Computed properties of Zr2TeSe3Cl4 (Cm)

Zr2TeSe3Cl4 was built from ZrSe2Cl2 (C2/m; itself a constructed crystal) by replacing 25% of the Se by Te in an ordered pattern.

r2SCAN+D3(BJ): meta-GGA DFT (our DFT code), gave the structure
HSE06+D3(BJ): hybrid DFT (VASP), at the r2SCAN+D3(BJ) geometry
rVV10: plane-wave DFT (our DFT code), relaxed for itself

Computing times, on virtual CPUs of a shared AMD EPYC server
Method | k-points | One run
r2SCAN+D3(BJ) (our DFT code) | 6×6×5 | 2.9 min on 1 CPU
rVV10 (our DFT code) | 6×6×5 | 1.8 min on 1 CPU
r2SCAN (VASP) | 6×6×5 | not given
HSE12 (our DFT code) | 3×3×3 | 57 s on 2 CPUs
HSE06+D3(BJ) (VASP) | 3×3×3 | not given
One run is the wall time to compute the 10-atom cell from scratch, at fixed geometry with those k-points, plus any analysis of its bands, orbitals and charges, which differs between methods.

Spin-orbit coupling is left out of the properties listed below, though the crystal holds Te.

Band gap (eV): r2SCAN+D3(BJ) gives 1.03, HSE06+D3(BJ) gives 1.56, rVV10 gives 0.54
Formation energy (eV/atom): r2SCAN+D3(BJ) gives −1.535, rVV10 gives −1.383
Volume per atom (Å³): r2SCAN+D3(BJ) gives 25.99, rVV10 gives 26.28
Harmonic-mean electron mass (m_e): r2SCAN+D3(BJ) gives 0.459
Harmonic-mean hole mass (m_e): r2SCAN+D3(BJ) gives 1.07

In r2SCAN+D3(BJ) the gap is indirect; the valence edge is mainly Se p, Te p and Zr d.

At 0 K, r2SCAN+D3(BJ) finds no imaginary vibration at the zone centre. Its r2SCAN+D3(BJ) energy of mixing from ZrSe2Cl2 and ZrTe2Cl2 in the C2/m structure is −8 meV/atom.

The crystal is monoclinic, Cm (No. 8), with a = 6.503 Å, b = 12.343 Å, c = 7.010 Å, β = 112.5°. Its sites are Cl 4b (0.285, 0.2820, 0.234), 4b (0.224, 0.2162, 0.775); Te 2a (0.836, 0, 0.633); Se 2a (0.146, 0, 0.334), 2a (0.656, 0, 0.892), 2a (0.341, 0, 0.116); Zr 4b (0.001, 0.1461, 0.003). Zr has 4 Cl at 2.55 to 2.68, 3 Se at 2.73 to 2.80 and 1 Te at 3.00 Å.